Relaxed structures from a DFT study of Mn on Ga's site at the As core of the 90° Shockley partial in GaAs (F-43m)

They can include metastable forms and reference structures, such as a clean host or a free molecule. Learned potentials proposed many of the starting structures, and made any amorphous part.

The defect in the dipole's cell (As288Ga287Mn, charge -1, net moment 5 μB), relaxed in r2SCAN:
576
Lattice="19.6274 -19.6999 0.0151 21.968 19.6999 -0.0305 0 0 16.0337" pbc="T T T"
Ga 22.716 -15.997 0.01
As 22.62 -13.539 0.007
Ga 17.988 -12.718 0.01
As 17.965 -10.255 0.007
As 10.98 -10.244 0.021
Ga 20.285 -9.437 0.006
As 20.326 -6.977 0.006
As 27.21 -6.984 0
Ga 22.644 -6.152 0.002
Ga 29.515 -6.185 0.019
Ga 8.596 -6.111 0.017
Ga 15.705 -6.138 0
As 36.237 -3.817 -0.001
As 8.504 -3.655 0.017
As 22.771 -3.692 0
As 29.589 -3.728 0.013
Ga 3.809 -2.863 0.015
Ga 18.194 -2.869 0
As 18.537 -0.425 0
Ga 1.103 0.414 0.022
As 35.404 2.8 -0.016
As 21.142 2.868 -0.005
As 14.358 2.999 -0.01
Ga 16.641 3.748 -0.001
Ga 23.474 3.706 -0.009
Ga 37.718 3.692 -0.019
As 30.589 6.141 0.04
As 16.71 6.182 0.005
As 23.583 6.162 -0.004
Ga 19.005 6.986 -0.002
Ga 25.914 6.978 0
Ga 32.933 6.965 -0.003
As 12.132 9.41 -0.013
As 19.025 9.432 0.003
As 25.947 9.44 -0.002
Ga 14.429 10.205 0.025
Ga 21.321 10.262 -0.006
Ga 28.271 10.271 0.01
As 21.281 12.717 -0.008
As 28.245 12.734 -0.006
Ga 16.692 13.451 -0.003
Ga 23.583 13.544 -0.012
As 23.474 15.999 -0.021
Ga 18.849 16.795 -0.017
As 3.446 -0.413 0.078
Ga 7.907 0.4 0.057
Ga 30.581 3.661 0.055
As 14.404 12.641 0.066
Ga 31.904 -2.977 0.24
Ga 13.888 0.617 0.269
As 32.487 -0.61 0.797
Ga 11.643 0.609 1.302
As 34.767 -0.645 1.778
Ga 12.18 -6.046 1.943
As 12.242 -3.565 1.851
As 28.808 -0.469 1.943
Ga 24.336 0.425 1.926
As 10.968 2.93 1.895
Ga 8.701 7.011 1.944
As 16.966 -16.821 2.005
Ga 19.272 -15.989 2.012
As 19.163 -13.536 2.011
As 26.043 -13.505 1.988
Ga 14.461 -12.751 2.013
Ga 21.47 -12.717 2.009
As 14.464 -10.265 2.008
As 21.438 -10.261 2.006
As 28.305 -10.258 1.988
Ga 30.615 -9.506 2.001
Ga 9.817 -9.382 2.03
Ga 16.798 -9.436 2.013
Ga 23.74 -9.433 2.006
As 30.61 -7.081 2.008
As 16.841 -6.966 2.018
As 23.772 -6.98 2.005
As 9.829 -6.89 2.017
Ga 19.179 -6.154 2.011
Ga 26.078 -6.17 1.999
As 5.024 -3.664 2.027
As 19.31 -3.693 2.016
As 26.175 -3.714 1.995
Ga 35.121 -3.061 2.026
Ga 21.648 -2.859 1.999
Ga 28.481 -2.923 2.006
Ga 14.686 -2.808 1.978
As 21.978 -0.411 1.982
Ga 17.502 0.409 2.03
Ga 39.269 0.425 1.972
As 4.234 2.873 1.998
As 17.716 2.866 2.003
As 24.637 2.873 1.985
Ga 34.132 3.553 1.999
Ga 20.02 3.695 2.002
Ga 27.011 3.669 1.99
Ga 6.488 3.754 1.96
Ga 13.21 3.818 1.968
As 20.128 6.15 2.002
As 27.087 6.143 1.999
As 34.094 6.065 1.99
As 13.269 6.237 2.001
Ga 15.574 6.982 2.01
Ga 22.436 6.985 2.001
Ga 29.43 6.966 2.045
As 15.581 9.416 2.025
As 22.473 9.444 2.001
As 29.458 9.45 2.018
Ga 17.872 10.232 2.01
Ga 24.787 10.273 2.001
As 17.836 12.676 2.012
As 24.761 12.734 1.996
Ga 20.117 13.521 1.998
Ga 27.078 13.576 2.001
As 20.008 15.973 1.987
Ga 22.284 16.816 1.983
As 21.958 19.272 1.987
Ga 32.9 -6.312 2.121
Ga 7.346 -2.788 2.063
As 15.211 -0.399 2.059
Ga 4.646 0.425 2.065
As 31.688 2.771 2.117
As 7.03 -0.335 2.202
As 32.867 -3.891 2.25
Ga 31.062 0.371 2.481
As 11.756 -0.36 3.632
Ga 11.193 -2.748 3.912
As 38.086 -0.434 3.924
Ga 27.654 0.405 3.893
Ga 35.702 0.4 3.886
Ga 9.855 3.802 3.924
As 9.844 6.233 3.941
As 20.431 -16.824 4.016
Ga 22.724 -15.995 4.02
As 15.67 -13.547 4.013
As 22.614 -13.544 4.014
Ga 17.992 -12.722 4.013
Ga 24.906 -12.722 4.007
As 10.98 -10.261 4.025
As 17.969 -10.262 4.012
As 24.864 -10.275 4.008
Ga 27.16 -9.476 3.997
Ga 13.303 -9.388 4.004
Ga 20.288 -9.443 4.011
As 20.329 -6.985 4.01
As 27.161 -7.043 4.005
As 13.324 -6.898 3.982
Ga 29.471 -6.329 4.01
Ga 22.643 -6.154 4.006
Ga 15.681 -6.11 4.02
Ga 8.674 -5.996 4.027
As 29.463 -3.915 4
As 36.249 -3.787 4.047
As 22.765 -3.699 4.001
As 15.78 -3.643 4.029
As 8.701 -3.488 4.031
Ga 3.784 -2.873 4.019
Ga 18.163 -2.85 4.016
Ga 25.081 -2.874 3.995
As 3.443 -0.419 4.018
As 25.352 -0.421 3.97
Ga 1.124 0.421 3.996
Ga 14.055 0.395 4.046
Ga 20.874 0.418 4.018
As 28.149 2.832 4.02
As 35.407 2.847 3.99
As 14.283 2.869 3.956
As 21.154 2.869 4.002
As 7.571 2.999 3.989
Ga 16.579 3.68 4.001
Ga 23.486 3.702 3.993
Ga 37.742 3.692 3.976
As 16.68 6.135 4.011
As 23.595 6.164 3.999
Ga 32.939 6.942 4.003
Ga 12.135 7.016 4.003
Ga 18.981 6.955 4.006
Ga 25.926 6.989 3.999
As 12.129 9.442 4.01
As 19.013 9.406 4.009
As 25.969 9.461 4
Ga 14.441 10.186 4.042
Ga 21.308 10.248 4.005
Ga 28.298 10.313 4.012
As 21.273 12.703 4.001
As 28.305 12.796 4
Ga 16.694 13.467 4.027
Ga 23.572 13.533 3.997
As 23.457 15.987 3.988
Ga 18.857 16.813 3.986
As 18.524 -0.408 4.074
Ga 30.574 3.612 4.119
As 30.593 6.103 4.069
As 14.427 12.611 4.086
Ga 31.676 -3.046 4.245
Ga 8.07 0.61 4.287
As 31.145 -0.643 4.796
Ga 10.309 0.601 5.326
As 28.839 -0.622 5.767
As 34.78 -0.485 5.935
Ga 39.253 0.416 5.932
As 10.938 2.924 5.905
As 16.952 -16.828 6.016
Ga 19.264 -15.999 6.02
As 19.156 -13.543 6.021
As 26.041 -13.503 6.025
Ga 14.503 -12.706 6.018
Ga 21.464 -12.725 6.02
As 21.429 -10.269 6.018
As 28.308 -10.259 6.002
As 14.482 -10.236 6.005
Ga 30.61 -9.483 6.03
Ga 9.817 -9.392 6.029
Ga 16.814 -9.426 6.015
Ga 23.731 -9.444 6.01
As 30.605 -7.054 6.039
As 16.855 -6.965 6.009
As 23.756 -6.995 6.013
As 9.829 -6.899 6.028
Ga 19.188 -6.154 6.012
Ga 26.061 -6.203 6.011
Ga 12.176 -6.051 6.007
As 26.128 -3.757 6.011
As 5 -3.692 6.014
As 19.319 -3.698 6.008
As 12.23 -3.563 6.005
Ga 28.428 -3.028 5.988
Ga 21.655 -2.866 6.008
Ga 35.081 -2.95 6.023
Ga 7.307 -2.806 6.014
As 21.987 -0.419 6.014
Ga 24.305 0.438 5.992
As 4.229 2.879 6.013
As 17.694 2.862 6.011
As 24.619 2.883 6.005
Ga 13.23 3.712 5.97
Ga 20.012 3.682 6.003
Ga 26.977 3.699 5.997
Ga 34.234 3.682 6.035
Ga 6.494 3.757 6.019
As 20.123 6.141 6.008
As 34.15 6.149 6.009
As 13.255 6.161 5.991
As 27.076 6.162 6.01
Ga 8.707 7.002 5.963
Ga 15.555 6.952 6.019
Ga 22.433 6.974 6.002
Ga 29.421 6.977 6.045
As 15.576 9.392 6.042
As 22.469 9.432 6.006
As 29.455 9.456 6.02
Ga 17.871 10.212 6.015
Ga 24.783 10.259 6.003
As 17.845 12.656 6.017
As 24.752 12.718 5.999
Ga 20.119 13.525 6.005
Ga 27.065 13.556 5.996
As 20.011 15.983 5.994
Ga 22.29 16.825 5.993
As 21.979 19.285 5.969
Ga 32.902 -6.294 6.096
Ga 14.642 -2.781 6.056
As 6.751 -0.397 6.093
Ga 4.47 0.416 6.055
Ga 17.326 0.417 6.071
As 31.905 2.823 6.147
As 32.869 -3.861 6.178
As 14.932 -0.332 6.197
Ga 32.552 0.438 6.472
As 10.199 -0.385 7.635
Ga 10.816 -2.772 7.912
As 25.498 -0.42 7.936
Ga 27.889 0.419 7.895
Ga 35.925 0.382 7.897
Ga 9.87 3.771 7.925
As 20.425 -16.825 8.028
Ga 22.716 -15.996 8.028
As 15.673 -13.535 8.028
As 22.62 -13.539 8.024
Ga 17.995 -12.713 8.028
Ga 24.902 -12.679 8.017
As 10.979 -10.252 8.037
As 17.967 -10.252 8.025
As 24.878 -10.235 8.016
Ga 13.313 -9.416 8.014
Ga 20.287 -9.436 8.023
Ga 27.182 -9.436 8.006
As 20.325 -6.977 8.023
As 27.204 -6.989 8.017
As 13.355 -6.942 7.99
Ga 22.642 -6.153 8.019
Ga 29.509 -6.197 8.037
Ga 8.596 -6.11 8.032
Ga 15.704 -6.14 8.017
As 36.23 -3.8 8.01
As 8.504 -3.654 8.033
As 15.833 -3.684 8.012
As 22.765 -3.693 8.017
As 29.566 -3.741 8.032
Ga 3.812 -2.861 8.032
Ga 18.193 -2.87 8.017
Ga 25.085 -2.863 8.01
As 18.535 -0.426 8.016
As 38.226 -0.44 7.968
Ga 1.109 0.417 8.038
Ga 20.856 0.419 7.999
As 35.437 2.821 8.024
As 7.626 2.881 7.999
As 21.14 2.868 8.011
As 28.182 2.86 7.979
As 14.358 2.999 8.007
Ga 16.641 3.747 8.017
Ga 23.47 3.706 8.007
Ga 37.747 3.704 8.007
As 30.597 6.109 8.043
As 9.839 6.205 7.962
As 16.71 6.181 8.024
As 23.581 6.162 8.012
Ga 12.137 6.979 7.993
Ga 19.005 6.983 8.015
Ga 25.91 6.979 8.014
Ga 32.937 6.955 8.018
As 12.133 9.41 8.005
As 19.027 9.428 8.02
As 25.946 9.441 8.012
Ga 14.43 10.202 8.045
Ga 21.322 10.261 8.011
Ga 28.269 10.274 8.02
As 21.284 12.715 8.009
As 28.245 12.736 8.007
Ga 16.689 13.459 8.011
Ga 23.585 13.544 8.005
As 23.478 15.999 7.996
Ga 18.85 16.796 8
As 3.45 -0.412 8.095
Ga 7.908 0.4 8.074
Ga 30.589 3.619 8.102
As 14.405 12.639 8.089
Ga 31.88 -3.015 8.239
Ga 13.888 0.616 8.286
As 32.432 -0.624 8.748
Ga 11.644 0.609 9.319
As 34.724 -0.617 9.779
As 12.243 -3.564 9.868
Ga 24.327 0.427 9.949
As 10.968 2.93 9.911
As 16.972 -16.82 10.033
Ga 19.276 -15.988 10.034
As 19.165 -13.535 10.029
As 26.043 -13.505 10.005
Ga 14.463 -12.75 10.034
Ga 21.471 -12.716 10.027
As 14.464 -10.264 10.026
As 21.438 -10.261 10.024
As 28.305 -10.257 10.006
Ga 30.615 -9.506 10.019
Ga 9.817 -9.381 10.043
Ga 16.798 -9.435 10.031
Ga 23.74 -9.433 10.024
As 30.608 -7.08 10.027
As 16.841 -6.966 10.036
As 23.771 -6.981 10.022
As 9.829 -6.89 10.031
Ga 19.178 -6.154 10.029
Ga 26.076 -6.172 10.018
Ga 12.18 -6.046 9.959
As 5.026 -3.664 10.044
As 19.309 -3.693 10.034
As 26.171 -3.716 10.014
Ga 35.105 -3.038 10.03
Ga 21.647 -2.86 10.019
Ga 28.476 -2.926 10.035
Ga 14.687 -2.808 9.995
As 28.784 -0.471 9.952
As 21.972 -0.411 10.001
Ga 17.503 0.408 10.048
Ga 39.276 0.427 9.987
As 4.234 2.873 10.017
As 17.716 2.865 10.021
As 24.633 2.875 9.999
Ga 34.137 3.555 10.034
Ga 20.02 3.694 10.02
Ga 27.005 3.675 10.01
Ga 6.489 3.754 9.977
Ga 13.21 3.819 9.986
As 20.129 6.149 10.02
As 27.085 6.147 10.01
As 34.095 6.066 10.015
As 13.269 6.237 10.018
Ga 8.701 7.012 9.962
Ga 15.573 6.982 10.028
Ga 22.436 6.985 10.018
Ga 29.428 6.971 10.042
As 15.581 9.417 10.046
As 22.473 9.443 10.018
As 29.458 9.453 10.021
Ga 17.873 10.232 10.023
Ga 24.787 10.273 10.017
As 17.836 12.675 10.022
As 24.762 12.734 10.013
Ga 20.118 13.52 10.013
Ga 27.079 13.576 10.017
As 20.01 15.972 10.001
Ga 22.286 16.815 9.997
As 21.963 19.272 9.999
Ga 32.894 -6.3 10.136
Ga 7.346 -2.788 10.08
As 15.212 -0.399 10.076
Ga 4.648 0.425 10.083
As 7.032 -0.335 10.219
As 31.689 2.77 10.156
As 32.854 -3.874 10.264
Ga 31.03 0.376 10.487
As 11.755 -0.359 11.649
Ga 11.193 -2.747 11.929
As 38.088 -0.437 11.925
Ga 27.656 0.412 11.916
Ga 35.698 0.383 11.95
Ga 9.856 3.802 11.941
As 20.433 -16.825 12.036
Ga 22.725 -15.995 12.039
As 15.667 -13.55 12.033
As 22.615 -13.544 12.031
Ga 17.989 -12.724 12.031
Ga 24.906 -12.721 12.025
As 10.981 -10.253 12.04
As 17.968 -10.263 12.03
As 24.865 -10.275 12.025
Ga 27.16 -9.475 12.015
Ga 13.303 -9.383 12.021
Ga 20.288 -9.443 12.028
As 20.329 -6.985 12.027
As 27.162 -7.042 12.022
As 13.325 -6.894 11.999
Ga 29.471 -6.324 12.03
Ga 22.643 -6.153 12.024
Ga 15.682 -6.108 12.037
Ga 8.674 -5.995 12.043
As 29.475 -3.912 12.019
As 36.247 -3.791 12.042
As 22.767 -3.698 12.02
As 15.781 -3.642 12.047
As 8.701 -3.488 12.048
Ga 3.784 -2.874 12.036
Ga 25.084 -2.872 12.016
Ga 18.164 -2.85 12.035
As 3.443 -0.42 12.034
As 25.353 -0.418 11.986
Ga 1.124 0.42 12.013
Ga 20.876 0.418 12.04
As 28.146 2.843 12.03
As 35.392 2.835 12.028
As 14.284 2.869 11.973
As 21.155 2.869 12.019
As 7.571 2.999 12.006
Ga 16.579 3.681 12.018
Ga 23.487 3.702 12.011
Ga 37.726 3.686 12
As 16.681 6.135 12.029
As 9.844 6.234 11.958
As 23.597 6.164 12.016
Ga 12.135 7.018 12.02
Ga 18.981 6.956 12.022
Ga 25.928 6.991 12.016
Ga 32.935 6.953 12.024
As 12.128 9.444 12.027
As 19.013 9.407 12.024
As 25.97 9.462 12.016
Ga 21.309 10.248 12.022
Ga 28.3 10.312 12.024
As 21.273 12.703 12.018
As 28.306 12.795 12.015
Ga 16.692 13.468 12.032
Ga 23.572 13.533 12.013
As 23.457 15.987 12.005
Ga 18.853 16.812 11.997
As 18.526 -0.408 12.093
Ga 14.055 0.396 12.063
Ga 30.558 3.67 12.137
As 30.58 6.142 12.065
Ga 14.437 10.198 12.058
As 14.421 12.625 12.103
Ga 31.674 -2.993 12.257
Ga 8.07 0.61 12.305
As 31.216 -0.597 12.784
Ga 10.308 0.601 13.343
As 28.881 -0.615 13.756
As 34.757 -0.552 13.946
Ga 39.246 0.409 13.947
As 10.939 2.924 13.922
As 16.946 -16.833 14.034
Ga 19.257 -16.002 14.038
As 19.154 -13.545 14.038
As 26.042 -13.503 14.042
Ga 14.496 -12.703 14.034
Ga 21.462 -12.725 14.037
As 21.43 -10.269 14.035
As 28.309 -10.258 14.019
As 14.483 -10.233 14.022
Ga 30.61 -9.479 14.048
Ga 9.817 -9.386 14.046
Ga 16.813 -9.424 14.032
Ga 23.732 -9.443 14.027
As 16.856 -6.964 14.026
As 23.759 -6.993 14.03
As 9.829 -6.895 14.045
Ga 19.189 -6.153 14.03
Ga 26.065 -6.197 14.028
Ga 12.176 -6.048 14.024
As 26.142 -3.752 14.028
As 4.999 -3.695 14.032
As 19.321 -3.698 14.026
As 12.23 -3.561 14.022
Ga 28.444 -3.012 14.003
Ga 35.11 -2.964 14.035
Ga 21.658 -2.864 14.026
Ga 7.306 -2.807 14.031
As 21.994 -0.418 14.034
Ga 24.315 0.436 14.015
As 4.23 2.878 14.03
As 17.695 2.862 14.028
As 24.62 2.883 14.023
Ga 13.23 3.713 13.987
Ga 20.013 3.684 14.02
Ga 26.977 3.7 14.014
Ga 34.153 3.681 14.045
Ga 6.495 3.757 14.036
As 20.124 6.143 14.025
As 13.255 6.161 14.008
As 27.077 6.164 14.027
As 34.145 6.155 14.026
Ga 8.707 7.003 13.98
Ga 15.554 6.956 14.034
Ga 22.435 6.974 14.02
As 22.47 9.433 14.023
As 29.453 9.465 14.037
Ga 17.87 10.215 14.029
Ga 24.784 10.259 14.021
As 17.841 12.658 14.028
As 24.751 12.718 14.016
Ga 20.116 13.526 14.02
Ga 27.066 13.552 14.013
As 20.007 15.982 14.008
Ga 22.286 16.825 14.008
As 21.975 19.284 13.983
As 30.607 -7.05 14.056
Ga 32.896 -6.264 14.114
Ga 14.643 -2.78 14.073
As 6.749 -0.398 14.111
Ga 4.468 0.415 14.072
Ga 17.326 0.418 14.088
As 31.812 2.875 14.12
Ga 29.419 6.988 14.062
As 15.574 9.397 14.056
As 32.873 -3.836 14.192
As 14.932 -0.331 14.214
Mn 32.57 0.528 14.562
As 10.198 -0.385 15.653
Ga 10.816 -2.772 15.929
Ga 27.932 0.417 15.891
Ga 35.908 0.351 15.88
Ga 9.87 3.771 15.942
As 20.424 -16.827 16.043
As 15.667 -13.543 16.041
Ga 24.903 -12.678 16.033
As 24.879 -10.234 16.033
Ga 13.313 -9.413 16.031
Ga 27.184 -9.432 16.022
As 13.356 -6.939 16.007
As 15.834 -3.683 16.028
Ga 25.093 -2.858 16.024
As 25.524 -0.417 15.954
As 38.225 -0.442 15.986
Ga 20.858 0.419 16.016
As 7.627 2.88 16.016
As 28.185 2.864 15.995
As 9.839 6.205 15.978
Ga 12.137 6.98 16.009
